Relaxed point defects in In2HfO5 (Pnma)

Each is one defect in a periodic cell, named by the atoms that it adds and removes. Nearby atoms may have rearranged, and its site needn't be the most stable one. Unless it was free, the lattice is the bulk crystal's, which may come from another functional.

One interstitial Hf atom (Hf17In32O80, charge +4), loosely relaxed in r2SCAN:
129
Lattice="7.367 -7.2586 0 7.367 7.2586 0 0 0 15.3227" pbc="T T T"
O 8.492 -0.905 0.05
O 13.829 0.757 0.122
O 6.459 4.666 0.127
O 1.062 -0.916 0.361
O 4.416 2.689 0.472
O 11.804 2.751 0.471
O 4.142 -0.906 0.588
O 11.87 -0.911 0.65
In 8.481 -6.004 1.133
In 8.493 4.186 1.141
Hf 11.646 -2.795 1.221
Hf 4.583 -2.706 1.176
Hf 4.581 0.892 1.179
Hf 11.658 0.975 1.22
In 7.947 -2.64 1.388
In 7.955 0.83 1.388
Hf 6.587 6.343 1.363
O 10.014 -2.75 2.32
O 10.026 0.939 2.322
O 2.861 -2.804 2.367
O 2.85 0.989 2.362
O 7.882 -4.565 2.71
O 5.803 -2.717 2.703
O 12.978 0.57 2.668
O 5.795 0.913 2.707
O 7.888 2.75 2.713
O 5.6 4.861 2.672
O 7.901 -0.901 2.791
O 7.852 6.335 2.944
In 2.444 -0.903 3.74
In 9.781 -4.549 3.789
In 9.798 -0.905 3.789
In 9.789 2.737 3.79
In 6.172 -4.532 3.998
In 6.149 -0.9 4.021
In 6.168 2.727 3.995
In 13.489 -0.906 4.303
O 9.308 -2.736 4.898
O 4.216 -0.901 4.897
O 1.956 0.905 4.907
O 9.312 0.926 4.899
O 4.234 2.737 4.881
O 11.608 2.708 4.879
O 9.338 4.541 4.916
O 11.507 -0.908 5.056
O 6.432 -2.717 5.338
O 6.434 0.912 5.339
O 6.421 -6.292 5.362
O 6.424 4.479 5.363
In 4.402 -2.713 6.358
In 11.734 -2.749 6.398
In 4.407 0.905 6.361
In 11.737 0.932 6.398
Hf 8.225 -6.338 6.543
Hf 8.175 -2.715 6.517
Hf 8.177 0.904 6.517
Hf 8.227 4.525 6.544
O 7.895 6.352 7.071
O 7.998 -4.522 7.158
O 8.047 -0.905 7.194
O 8.007 2.71 7.165
O 4.709 -4.53 7.631
O 4.711 -0.906 7.624
O 4.711 2.72 7.636
O 9.966 -2.736 7.699
O 12.095 -0.91 7.704
O 2.608 0.894 7.705
O 9.97 0.919 7.699
O 9.975 4.556 7.71
O 6.639 -2.71 8.14
O 6.635 0.9 8.135
O 6.711 -6.343 8.209
O 6.717 4.528 8.211
Hf 6.512 -4.523 8.821
Hf 6.509 -0.905 8.818
Hf 6.516 2.71 8.825
Hf 6.522 6.351 8.838
In 2.982 -0.903 9.02
In 10.28 -0.909 8.952
In 2.957 2.725 8.995
In 10.324 2.72 8.994
O 8.27 -4.509 9.962
O 0.94 -0.905 10.004
O 8.258 -0.906 9.971
O 8.273 2.694 9.966
O 5.355 -4.527 10.422
O 3.12 -2.717 10.423
O 10.519 -2.695 10.394
O 5.34 -0.906 10.419
O 3.119 0.907 10.426
O 10.519 0.878 10.393
O 5.359 2.708 10.426
O 12.87 -0.911 10.523
In 8.585 -2.711 11.3
In 1.194 0.946 11.32
In 8.587 0.894 11.304
In 8.568 4.5 11.323
In 4.893 -2.707 11.58
In 4.896 0.89 11.585
In 12.268 0.917 11.577
In 4.903 4.519 11.579
O 9.088 -4.501 12.521
O 6.826 -2.672 12.525
O 6.829 0.863 12.532
O 9.098 2.689 12.521
O 6.814 -6.237 12.592
O 9.031 -0.908 12.573
O 6.817 4.425 12.595
O 1.458 -0.908 12.742
O 4.64 -4.462 13.009
O 4.485 -0.906 13.034
O 12.009 -0.909 13.02
O 4.637 2.648 13.012
In 6.777 6.353 13.658
In 6.663 -4.414 13.917
In 6.747 -0.905 13.901
In 6.663 2.61 13.928
Hf 10.224 -0.908 14.104
Hf 2.905 2.747 14.064
Hf 10.279 2.695 14.066
Hf 2.849 -0.909 14.201
O 10.53 -2.707 14.753
O 10.537 0.891 14.755
O 2.774 0.952 14.863
O 10.157 4.488 14.867
O 8.393 -4.288 15.247
O 6.254 -2.598 15.227
O 6.255 0.793 15.233
O 8.404 2.475 15.248

One interstitial In atom (Hf16In33O80, charge +3), loosely relaxed in r2SCAN:
129
Lattice="7.367 -7.2586 0 7.367 7.2586 0 0 0 15.3227" pbc="T T T"
O 8.44 -4.619 0.004
O 8.424 -0.928 0.013
O 4.491 -0.961 0.344
O 11.738 2.732 0.455
O 4.314 2.659 0.553
O 11.344 -0.922 0.866
Hf 4.565 -2.731 1.114
Hf 4.563 0.833 1.087
Hf 11.892 0.918 1.137
Hf 4.576 4.503 1.09
In 8.01 -6.434 1.204
In 8.079 0.956 1.212
In 8.146 4.541 1.2
In 8.149 -2.761 1.33
O 2.736 0.657 2.159
O 2.774 -2.691 2.259
O 10.077 1.143 2.266
O 10.198 -3.073 2.391
O 7.818 2.774 2.638
O 7.832 6.333 2.64
O 7.841 -4.571 2.688
O 7.873 -0.86 2.655
O 13.03 1.023 2.734
O 5.633 -2.7 2.77
O 5.607 0.831 2.763
O 5.532 4.559 2.868
In 2.372 2.285 3.441
In 2.426 -0.995 3.634
In 9.788 2.874 3.631
In 9.616 -0.4 3.688
In 6.102 -0.939 3.946
In 6.11 -4.466 3.961
In 13.6 -0.666 3.961
In 6.204 2.546 3.962
In 11.328 -2.668 4.272
O 11.541 -0.589 4.678
O 4.097 2.537 4.725
O 1.827 0.747 4.805
O 9.069 4.569 4.773
O 9.357 -2.267 4.858
O 4.156 -0.966 4.931
O 9.139 1.228 4.887
O 11.533 2.84 4.927
O 6.519 -2.667 5.346
O 6.407 -6.215 5.374
O 6.395 0.824 5.387
O 6.119 4.54 5.408
In 4.473 -2.696 6.359
In 4.388 0.804 6.363
In 11.773 1.061 6.358
Hf 8.206 -6.354 6.515
Hf 8.266 -2.645 6.481
Hf 8.236 4.563 6.513
Hf 8.159 0.974 6.582
In 4.753 4.554 7.043
O 7.67 6.334 6.982
O 8.174 -4.492 7.074
O 7.692 2.798 7.054
O 8.226 -0.861 7.265
O 2.594 0.763 7.644
O 9.97 1.113 7.648
O 9.941 4.561 7.606
O 4.799 -4.456 7.653
O 10.107 -2.726 7.701
O 4.79 -0.947 7.654
O 12.071 -0.681 7.739
O 4.716 2.537 7.729
O 6.8 -2.693 8.108
O 6.836 -6.279 8.233
O 6.767 0.886 8.255
O 6.476 4.564 8.351
Hf 6.597 -4.474 8.842
Hf 6.582 -0.928 8.872
Hf 6.583 2.687 8.946
Hf 6.586 6.444 8.926
In 3.074 -0.919 9.048
In 10.242 -0.827 8.97
In 2.94 2.68 9.017
In 10.445 2.75 9.052
O 0.997 -0.929 9.907
O 8.351 2.755 9.933
O 8.326 -4.501 9.977
O 8.299 -0.905 10.026
O 5.386 -4.532 10.391
O 3.191 -2.728 10.369
O 10.561 -2.692 10.385
O 5.347 -0.918 10.394
O 3.168 0.911 10.391
O 10.535 0.905 10.393
O 12.851 -0.859 10.535
O 5.405 2.702 10.498
In 8.622 4.53 11.335
In 8.665 -2.711 11.396
In 1.26 0.925 11.363
In 8.635 0.895 11.398
In 4.956 -2.734 11.614
In 4.922 0.895 11.644
In 4.91 4.547 11.646
In 12.282 0.914 11.655
O 9.121 -4.537 12.543
O 1.715 -0.917 12.498
O 9.12 2.727 12.505
O 6.87 -6.323 12.568
O 6.875 -2.726 12.57
O 9.113 -0.91 12.573
O 6.859 0.881 12.564
O 6.866 4.518 12.571
O 4.64 -4.517 12.988
O 4.629 -0.953 12.956
O 4.636 2.714 13.04
O 11.998 -0.931 13.09
In 6.672 2.707 13.926
In 6.71 6.344 13.887
In 6.683 -4.541 13.973
In 6.655 -0.947 13.995
Hf 2.889 -0.946 14.089
Hf 10.256 2.728 14.12
Hf 10.211 -0.926 14.196
Hf 2.875 2.687 14.16
O 3.081 0.852 14.74
O 10.458 -2.755 14.817
O 2.958 -2.729 14.847
O 10.45 0.912 14.751
O 1.057 -0.919 15.248
O 6.331 0.92 15.249
O 6.385 -2.787 15.306
O 13.604 0.808 15.252
O 8.416 2.724 15.256
O 6.292 4.573 15.315

One interstitial In atom (Hf16In33O80, charge +1), loosely relaxed in r2SCAN:
129
Lattice="7.367 -7.2586 0 7.367 7.2586 0 0 0 15.3227" pbc="T T T"
O 8.429 -0.916 0.003
O 13.599 0.771 0.012
O 6.265 4.682 0.038
O 4.542 2.683 0.349
O 4.439 -0.91 0.429
O 11.778 2.734 0.482
O 11.242 -0.922 0.868
Hf 11.872 -2.751 1.084
Hf 4.579 -2.716 1.124
Hf 4.531 0.901 1.11
In 8.066 -6.431 1.181
Hf 11.874 0.899 1.153
In 8.114 4.582 1.221
In 8.082 -2.782 1.333
In 7.933 1.007 1.257
O 9.971 1.307 2.134
O 10.085 -3.322 2.15
O 2.78 -2.651 2.245
O 2.75 0.714 2.214
O 7.697 -4.758 2.582
O 7.809 -0.85 2.627
O 7.777 2.921 2.634
O 5.698 0.943 2.698
O 7.835 6.342 2.694
O 5.667 -2.726 2.767
O 12.739 0.854 2.916
O 5.346 4.639 2.914
In 9.69 -0.254 3.521
In 9.595 -4.986 3.563
In 2.462 -0.974 3.636
In 9.789 2.94 3.618
In 6.134 -0.899 3.947
In 6.078 -4.529 3.973
In 13.578 -0.813 4.039
In 6.141 2.718 3.967
In 10.855 -2.492 4.083
O 4.123 2.739 4.704
O 9.034 -3.364 4.817
O 9.077 1.301 4.788
O 4.228 -0.899 4.873
O 1.933 0.684 4.914
O 9.344 4.61 4.875
O 11.532 2.764 4.956
O 6.501 -6.202 5.404
O 6.42 -2.718 5.38
O 11.887 -0.963 5.359
O 6.374 0.95 5.363
O 6.51 4.437 5.369
In 4.426 -2.705 6.323
In 4.378 0.892 6.293
Hf 8.2 -2.778 6.491
Hf 8.159 0.978 6.504
In 11.867 0.979 6.471
Hf 8.262 4.562 6.497
Hf 8.229 -6.339 6.57
In 4.77 4.677 6.823
O 8.085 -0.894 7.025
O 7.909 6.349 7.133
O 8.002 2.786 7.211
O 8.183 -4.535 7.32
O 10.084 -2.642 7.613
O 4.789 -0.909 7.593
O 9.974 0.98 7.627
O 4.744 2.671 7.639
O 4.785 -4.504 7.702
O 2.67 0.848 7.673
O 10.025 4.569 7.671
O 12.121 -0.71 7.97
O 6.768 -2.716 8.149
O 6.747 0.918 8.179
O 6.54 4.577 8.204
O 6.795 -6.32 8.263
Hf 6.551 -0.906 8.787
Hf 6.582 -4.505 8.884
In 2.943 2.735 8.942
Hf 6.58 2.724 8.862
In 3.097 -0.911 9.034
In 10.247 -0.848 8.969
In 10.361 2.745 8.993
Hf 6.618 6.397 8.957
O 8.335 -4.5 10.006
O 1.049 -0.927 9.957
O 8.284 -0.882 9.953
O 8.322 2.763 9.959
O 3.202 -2.745 10.393
O 10.56 -2.67 10.366
O 5.352 -0.913 10.351
O 3.184 0.936 10.378
O 10.55 0.907 10.396
O 5.428 2.749 10.44
O 5.448 -4.556 10.481
O 12.985 -0.891 10.636
In 8.648 -2.707 11.354
In 1.274 0.927 11.366
In 8.634 0.925 11.361
In 8.639 4.535 11.37
In 4.949 -2.734 11.616
In 4.947 0.918 11.582
In 4.92 4.546 11.644
In 12.288 0.905 11.68
O 9.156 -4.523 12.499
O 1.726 -0.903 12.54
O 6.861 0.919 12.524
O 9.19 2.729 12.484
O 6.886 -6.319 12.626
O 6.875 -2.713 12.554
O 9.061 -0.898 12.557
O 6.874 4.499 12.624
O 4.641 -4.498 13.025
O 4.641 -0.914 12.958
O 4.613 2.696 12.962
O 11.978 -0.925 13.085
In 6.711 -0.925 13.935
In 6.703 6.347 13.908
In 6.626 -4.532 13.997
In 6.566 2.72 13.987
Hf 2.926 -0.915 14.112
Hf 2.862 2.696 14.121
Hf 10.227 2.738 14.142
Hf 10.168 -0.911 14.191
O 10.504 -2.753 14.731
O 10.528 0.919 14.694
O 3.012 -2.71 14.828
O 3.013 0.89 14.813
O 8.402 -4.593 15.242
O 6.312 0.859 15.196
O 8.363 2.757 15.226
O 6.358 -2.731 15.28
O 1.085 -0.918 15.27

One interstitial In atom (Hf16In33O80, charge +2, atomic moments summing to 0.7 μB), loosely relaxed in r2SCAN:
129
Lattice="7.367 -7.2586 0 7.367 7.2586 0 0 0 15.3227" pbc="T T T"
O 8.398 -0.844 0.033
O 6.25 4.661 0.033
O 4.479 -0.901 0.381
O 4.388 2.696 0.513
O 11.768 2.759 0.491
Hf 4.594 -2.692 1.114
Hf 11.88 -2.708 1.104
O 11.133 -0.887 1.076
Hf 4.555 0.883 1.131
Hf 11.923 0.916 1.095
In 8.104 -6.437 1.161
In 8.12 4.587 1.216
In 7.943 1.016 1.277
In 8.077 -2.775 1.394
O 10.007 1.338 2.122
O 2.811 -2.638 2.246
O 2.78 0.706 2.232
O 10.117 -3.174 2.314
O 7.721 -4.738 2.601
O 5.849 0.823 2.648
O 7.802 2.899 2.641
O 7.829 6.352 2.639
O 5.766 -2.684 2.72
O 8.023 -0.928 2.762
O 12.775 0.93 2.862
O 5.421 4.59 2.912
In 9.854 -0.237 3.462
In 9.573 -4.988 3.569
In 2.45 -0.978 3.64
In 9.796 2.938 3.614
In 6.073 -4.513 3.954
In 6.2 -0.942 3.98
In 13.557 -0.764 3.975
In 6.218 2.601 3.973
In 11.108 -2.75 4.233
O 4.187 2.463 4.661
O 11.431 -0.726 4.822
O 9.178 1.234 4.809
O 9.174 4.604 4.805
O 9.185 -3.276 4.861
O 4.224 -0.946 4.883
O 1.813 0.667 4.876
O 11.528 2.833 4.932
O 6.404 -6.271 5.399
O 6.472 -2.75 5.367
O 6.426 0.856 5.354
O 6.308 4.607 5.397
In 4.454 -2.694 6.349
In 4.4 0.827 6.314
In 11.784 1.052 6.406
Hf 8.226 -2.781 6.511
Hf 8.204 0.963 6.511
Hf 8.224 4.574 6.492
Hf 8.176 -6.364 6.567
In 4.741 4.583 6.93
O 8.124 -0.909 7.038
O 7.785 2.791 7.056
O 7.852 6.34 7.161
O 8.175 -4.558 7.304
O 4.793 -0.925 7.631
O 2.627 0.796 7.644
O 9.964 4.552 7.625
O 4.778 -4.46 7.677
O 10.083 -2.685 7.683
O 9.964 1.049 7.655
O 4.73 2.571 7.688
O 12.087 -0.707 7.756
O 6.78 -2.721 8.146
O 6.721 -6.309 8.239
O 6.829 0.893 8.227
O 6.476 4.567 8.279
Hf 6.578 -0.92 8.822
Hf 6.572 -4.502 8.89
Hf 6.581 2.697 8.892
In 3.048 -0.91 9.014
In 10.287 -0.841 8.995
In 2.918 2.682 8.968
In 10.415 2.765 9.041
Hf 6.58 6.414 8.953
O 8.344 2.785 9.929
O 8.306 -4.526 10.025
O 0.985 -0.912 9.958
O 8.316 -0.904 9.967
O 5.368 -4.541 10.441
O 3.196 -2.697 10.373
O 10.553 -2.702 10.381
O 5.395 -0.905 10.383
O 3.172 0.92 10.377
O 10.538 0.912 10.4
O 5.436 2.73 10.474
O 12.836 -0.868 10.56
In 8.654 -2.71 11.368
In 1.269 0.933 11.382
In 8.628 0.922 11.356
In 8.635 4.544 11.352
In 4.952 -2.712 11.613
In 4.94 0.918 11.595
In 12.261 0.916 11.707
In 4.898 4.549 11.658
O 6.879 -2.7 12.55
O 1.728 -0.899 12.522
O 6.872 0.924 12.528
O 9.177 2.737 12.489
O 6.868 -6.318 12.606
O 9.132 -4.521 12.552
O 9.066 -0.893 12.57
O 6.871 4.517 12.594
O 4.657 -4.471 13.016
O 4.644 -0.891 12.951
O 4.625 2.706 13.016
O 11.975 -0.939 13.1
In 6.638 2.728 13.934
In 6.705 6.343 13.889
In 6.683 -4.497 13.961
In 6.676 -0.896 13.956
Hf 2.924 -0.904 14.097
Hf 10.247 2.744 14.139
Hf 10.129 -0.896 14.209
Hf 2.882 2.714 14.164
O 10.638 0.912 14.642
O 3.046 -2.699 14.804
O 10.528 -2.712 14.765
O 3.01 0.89 14.819
O 1.084 -0.935 15.241
O 6.298 0.95 15.193
O 8.403 2.764 15.236
O 8.428 -4.561 15.297
O 6.385 -2.723 15.271
O 13.635 0.777 15.309

O in place of one Hf atom (Hf15In32O81, charge +2, atomic moments summing to 1.7 μB), loosely relaxed in r2SCAN:
128
Lattice="7.367 -7.2586 0 7.367 7.2586 0 0 0 15.3227" pbc="T T T"
O 8.417 -4.495 0.037
O 1.044 -0.953 0.021
O 8.43 -0.867 0.021
O 13.724 0.911 0.014
O 8.43 2.678 0.02
O 11.781 -0.898 0.475
O 11.769 2.709 0.483
O 4.193 -0.903 0.614
O 4.188 2.713 0.62
Hf 4.538 -2.729 1.129
Hf 11.903 -2.718 1.129
Hf 4.532 0.905 1.192
Hf 11.898 0.905 1.169
In 8.137 -6.354 1.306
In 8.117 -2.666 1.285
In 8.076 0.904 1.336
In 8.118 4.473 1.281
O 10.137 -2.628 2.312
O 10.142 0.902 2.311
O 10.14 4.435 2.311
O 2.748 0.901 2.458
O 7.925 -4.486 2.748
O 7.923 6.277 2.728
O 5.601 -2.659 2.792
O 7.905 -0.909 2.766
O 5.673 0.906 2.79
O 13.028 0.903 2.803
O 7.909 2.712 2.763
O 5.597 4.461 2.79
In 9.871 -4.395 3.6
In 2.503 -1.063 3.601
In 9.843 -0.858 3.723
In 9.848 2.66 3.72
In 6.116 -4.451 3.87
In 13.488 -1.01 3.866
In 6.157 -0.885 3.981
In 6.163 2.696 3.985
O 4.185 -0.861 4.915
O 11.647 -0.809 4.947
O 9.333 0.901 4.914
O 4.177 2.656 4.909
O 9.467 -2.703 4.975
O 1.652 0.856 4.978
O 11.649 2.602 4.951
O 9.47 4.504 4.97
O 6.759 -6.386 5.131
O 6.453 4.609 5.35
O 6.453 -2.824 5.355
O 6.461 0.905 5.376
O 7.982 -6.371 5.816
In 4.293 -2.691 6.312
In 11.657 -2.748 6.295
In 4.491 0.911 6.328
Hf 8.177 -2.833 6.504
Hf 8.243 0.907 6.548
In 11.741 0.908 6.468
Hf 8.184 4.648 6.501
O 7.969 -0.974 7.023
O 7.969 2.788 7.021
O 0.805 -0.671 7.239
O 8.252 -4.737 7.323
O 4.773 -0.893 7.634
O 4.786 2.747 7.621
O 4.594 -4.335 7.672
O 11.971 -1.102 7.663
O 9.983 0.904 7.742
O 9.866 -2.865 7.762
O 2.844 0.907 7.766
O 9.87 4.699 7.752
O 13.521 0.929 7.887
O 6.763 -2.801 8.172
O 6.82 4.632 8.201
O 6.838 0.911 8.269
Hf 6.533 -4.618 8.785
Hf 6.556 -0.949 8.8
Hf 13.892 -0.802 8.765
Hf 6.553 2.775 8.79
In 2.988 -0.901 9.077
In 10.347 -0.942 9.08
In 2.99 2.722 9.07
In 10.336 2.766 9.068
O 0.878 -0.776 9.946
O 8.247 -4.619 9.98
O 8.304 -0.958 9.953
O 8.307 2.772 9.953
O 5.39 -4.558 10.4
O 10.52 -2.75 10.443
O 3.148 -2.687 10.438
O 5.404 -0.928 10.41
O 12.745 -0.874 10.384
O 3.179 0.916 10.43
O 10.507 0.909 10.435
O 5.413 2.746 10.409
In 8.576 -2.745 11.37
In 1.213 0.909 11.389
In 8.589 0.906 11.351
In 8.572 4.553 11.364
In 4.933 -2.73 11.628
In 4.929 0.91 11.63
In 12.293 0.908 11.629
In 4.937 4.548 11.622
O 1.73 -0.91 12.53
O 6.827 -6.354 12.626
O 9.086 -4.54 12.551
O 6.838 -2.736 12.601
O 9.049 -0.912 12.553
O 6.847 0.908 12.577
O 9.043 2.725 12.557
O 6.839 4.557 12.594
O 4.613 -4.528 12.999
O 4.626 -0.896 13.044
O 11.979 -0.917 12.995
O 4.626 2.71 13.043
In 6.648 -4.541 14.021
In 6.683 -0.893 13.969
In 6.688 2.71 13.963
In 6.637 6.354 14.024
Hf 10.229 -0.897 14.129
Hf 10.23 2.709 14.13
Hf 2.849 -0.91 14.153
Hf 2.855 2.721 14.16
O 3.026 -2.739 14.796
O 10.391 -2.706 14.8
O 2.953 0.905 14.839
O 10.416 0.905 14.807
O 6.31 -2.662 15.311
O 6.261 0.906 15.315
O 6.307 4.468 15.307

O in place of one Hf atom (Hf15In32O81, charge -2), loosely relaxed in r2SCAN:
128
Lattice="7.367 -7.2586 0 7.367 7.2586 0 0 0 15.3227" pbc="T T T"
O 8.426 -0.91 0.018
O 8.424 2.724 0.017
O 8.404 -4.533 0.053
O 1.038 -0.911 0.055
O 11.719 -0.906 0.488
O 11.721 2.722 0.487
O 4.348 -0.908 0.567
O 4.35 2.724 0.564
Hf 11.866 0.908 1.148
Hf 4.537 -2.737 1.181
Hf 11.903 -2.706 1.181
Hf 4.52 0.908 1.226
In 8.059 -2.734 1.341
In 8.093 0.908 1.32
In 8.061 4.547 1.339
In 8.017 -6.351 1.385
O 2.778 -2.734 2.311
O 10.144 -2.706 2.31
O 10.14 0.91 2.291
O 2.787 0.911 2.386
O 13.132 0.908 2.642
O 5.73 -2.75 2.739
O 7.925 -0.922 2.731
O 7.925 2.74 2.731
O 5.729 4.568 2.739
O 7.931 -4.545 2.764
O 5.719 0.91 2.783
O 7.933 6.362 2.764
In 9.86 -4.461 3.704
In 2.494 -0.975 3.703
In 9.816 -0.915 3.741
In 9.817 2.741 3.741
In 6.161 -4.607 4.021
In 6.208 -0.953 3.984
In 13.529 -0.836 4.02
In 6.208 2.773 3.984
O 9.3 -2.779 4.924
O 4.293 -0.966 4.899
O 11.556 -0.963 4.877
O 2.236 0.911 4.884
O 9.28 0.913 4.85
O 4.293 2.788 4.9
O 11.556 2.784 4.878
O 9.302 4.603 4.926
O 6.471 -2.801 5.349
O 6.505 0.909 5.34
O 13.693 0.908 5.271
O 6.474 4.62 5.348
O 1.592 0.884 6.158
In 4.415 -2.725 6.333
In 11.784 -2.713 6.333
In 4.568 0.91 6.258
Hf 8.3 0.908 6.549
In 11.955 0.909 6.468
Hf 8.172 -2.848 6.571
Hf 8.174 4.663 6.574
O 7.969 -0.955 7.054
O 7.968 2.772 7.055
O 2.664 0.903 7.203
O 4.727 -4.454 7.584
O 8.198 -4.537 7.554
O 12.089 -0.988 7.586
O 8.199 6.345 7.57
O 10.014 -2.651 7.666
O 4.674 -0.83 7.678
O 10.04 0.91 7.696
O 4.671 2.642 7.678
O 10.016 4.464 7.667
O 6.553 -2.714 8.105
O 6.545 4.528 8.101
O 6.767 0.908 8.171
O 13.536 0.905 8.334
Hf 6.566 -4.553 8.798
In 10.091 -4.53 8.794
In 2.725 -0.913 8.798
Hf 6.516 -0.912 8.791
Hf 6.516 2.726 8.791
Hf 6.561 6.365 8.802
In 10.423 -0.939 9.024
In 10.428 2.752 9.026
O 8.309 -0.938 9.917
O 8.308 2.751 9.917
O 8.177 -4.556 10.135
O 8.169 6.364 10.143
O 3.084 0.905 10.169
O 5.281 -4.463 10.389
O 10.483 -2.812 10.397
O 3.115 -2.631 10.398
O 12.646 -0.982 10.392
O 10.507 0.907 10.408
O 5.496 -0.881 10.478
O 5.496 2.694 10.477
In 8.568 0.905 11.308
In 8.585 -2.741 11.367
In 1.232 0.902 11.37
In 8.583 4.548 11.367
In 4.889 0.906 11.549
In 4.894 -2.689 11.597
In 12.292 0.905 11.559
In 4.896 4.501 11.598
O 9.074 -0.916 12.53
O 9.075 2.726 12.529
O 6.805 -6.352 12.55
O 9.074 -4.582 12.608
O 6.827 -2.716 12.587
O 1.707 -0.869 12.611
O 6.841 0.906 12.576
O 6.826 4.526 12.59
O 4.603 -4.519 13.005
O 4.583 -0.86 13.017
O 11.971 -0.924 13.007
O 4.581 2.674 13.016
In 6.644 -4.539 13.982
In 6.653 -0.894 13.984
In 6.647 2.707 13.987
In 6.644 6.352 13.984
Hf 10.224 -0.916 14.131
Hf 10.223 2.73 14.131
Hf 2.853 -0.892 14.2
Hf 2.851 2.705 14.198
O 3.027 -2.718 14.805
O 10.395 -2.726 14.802
O 10.382 0.908 14.768
O 3.002 0.908 14.897
O 13.671 0.907 15.24
O 6.305 -2.708 15.277
O 6.306 0.906 15.303
O 6.304 4.523 15.279

O in place of one Hf atom (Hf15In32O81, charge +3, atomic moments summing to 2.6 μB), loosely relaxed in r2SCAN:
128
Lattice="7.367 -7.2586 0 7.367 7.2586 0 0 0 15.3227" pbc="T T T"
O 8.42 -4.49 0.044
O 1.034 -0.963 0.01
O 8.435 -0.874 0.034
O 13.726 0.917 0.025
O 8.43 2.676 0.033
O 11.786 -0.903 0.482
O 11.756 2.708 0.502
O 4.237 -0.903 0.576
O 4.241 2.702 0.574
Hf 4.543 -2.729 1.131
Hf 11.908 -2.728 1.12
Hf 4.536 0.9 1.188
Hf 11.908 0.902 1.177
In 8.168 -6.36 1.276
In 8.125 -2.677 1.282
In 8.085 0.904 1.333
In 8.126 4.472 1.275
O 10.15 -2.646 2.315
O 10.151 0.896 2.338
O 10.153 4.437 2.321
O 2.769 0.9 2.451
O 7.945 6.279 2.706
O 7.94 -4.501 2.757
O 5.608 -2.665 2.799
O 7.929 -0.914 2.776
O 5.704 0.911 2.773
O 13.02 0.897 2.832
O 7.947 2.706 2.785
O 5.621 4.444 2.775
In 9.879 -4.405 3.598
In 2.516 -1.05 3.582
In 9.858 -0.875 3.71
In 9.87 2.661 3.728
In 13.521 -1.029 3.839
In 6.135 -4.464 3.867
In 6.173 -0.874 3.956
In 6.188 2.694 3.973
O 11.674 -0.861 4.915
O 4.211 -0.828 4.876
O 4.195 2.65 4.883
O 9.494 -2.707 5.001
O 1.718 0.811 5.022
O 9.446 0.883 5.004
O 11.675 2.596 4.977
O 9.533 4.534 5
O 6.848 -6.433 5.108
O 6.511 4.584 5.333
O 6.443 -2.823 5.368
O 6.499 0.91 5.366
O 8.024 -6.406 5.816
In 4.306 -2.644 6.215
In 11.642 -2.774 6.26
In 4.502 0.935 6.309
In 11.597 0.83 6.361
Hf 8.178 -2.837 6.511
Hf 8.2 4.655 6.499
Hf 8.222 0.913 6.572
O 7.979 2.802 7.043
O 7.988 -0.977 7.055
O 8.043 6.586 7.191
O 8.285 -4.731 7.331
O 11.942 -1.122 7.629
O 4.781 -0.865 7.592
O 4.822 2.788 7.57
O 4.504 -4.282 7.707
O 10.007 4.608 7.739
O 9.855 -2.908 7.785
O 2.873 0.911 7.767
O 9.972 0.899 7.788
O 13.335 1.068 7.842
O 6.719 -2.806 8.164
O 6.877 4.686 8.24
O 6.829 0.927 8.283
Hf 13.822 -0.728 8.7
Hf 6.611 -4.594 8.847
Hf 6.549 -0.939 8.804
Hf 6.55 2.807 8.78
In 3 -0.908 9.087
In 10.339 -0.937 9.11
In 3.061 2.714 9.108
In 10.297 2.714 9.152
O 0.834 -0.706 9.886
O 8.266 -4.607 10.009
O 8.277 -0.959 9.967
O 8.264 2.767 9.984
O 12.709 -0.839 10.335
O 5.324 2.759 10.345
O 5.368 -4.547 10.387
O 5.337 -0.937 10.368
O 3.159 0.907 10.442
O 3.103 -2.697 10.456
O 10.502 -2.72 10.459
O 10.48 0.914 10.472
In 8.573 -2.735 11.406
In 1.202 0.898 11.4
In 8.56 0.901 11.383
In 8.544 4.553 11.38
In 4.909 -2.728 11.635
In 4.911 0.907 11.631
In 12.29 0.916 11.638
In 4.922 4.56 11.617
O 1.719 -0.918 12.524
O 6.819 -6.355 12.632
O 9.065 -4.543 12.568
O 6.818 -2.73 12.599
O 9.035 -0.906 12.571
O 6.816 0.906 12.569
O 9.023 2.724 12.575
O 6.811 4.558 12.58
O 4.6 -4.527 12.999
O 4.611 -0.892 13.027
O 11.967 -0.912 12.983
O 4.613 2.701 13.018
In 6.648 -4.537 14.022
In 6.666 -0.897 13.987
In 6.669 2.704 13.975
In 6.62 6.353 14.029
Hf 10.225 -0.899 14.144
Hf 10.223 2.707 14.145
Hf 2.847 -0.911 14.154
Hf 2.861 2.713 14.163
O 3.02 -2.736 14.806
O 10.397 -2.714 14.803
O 10.425 0.902 14.818
O 2.907 0.898 14.872
O 6.315 -2.676 15.312
O 6.275 0.899 15.303
O 6.311 4.47 15.293
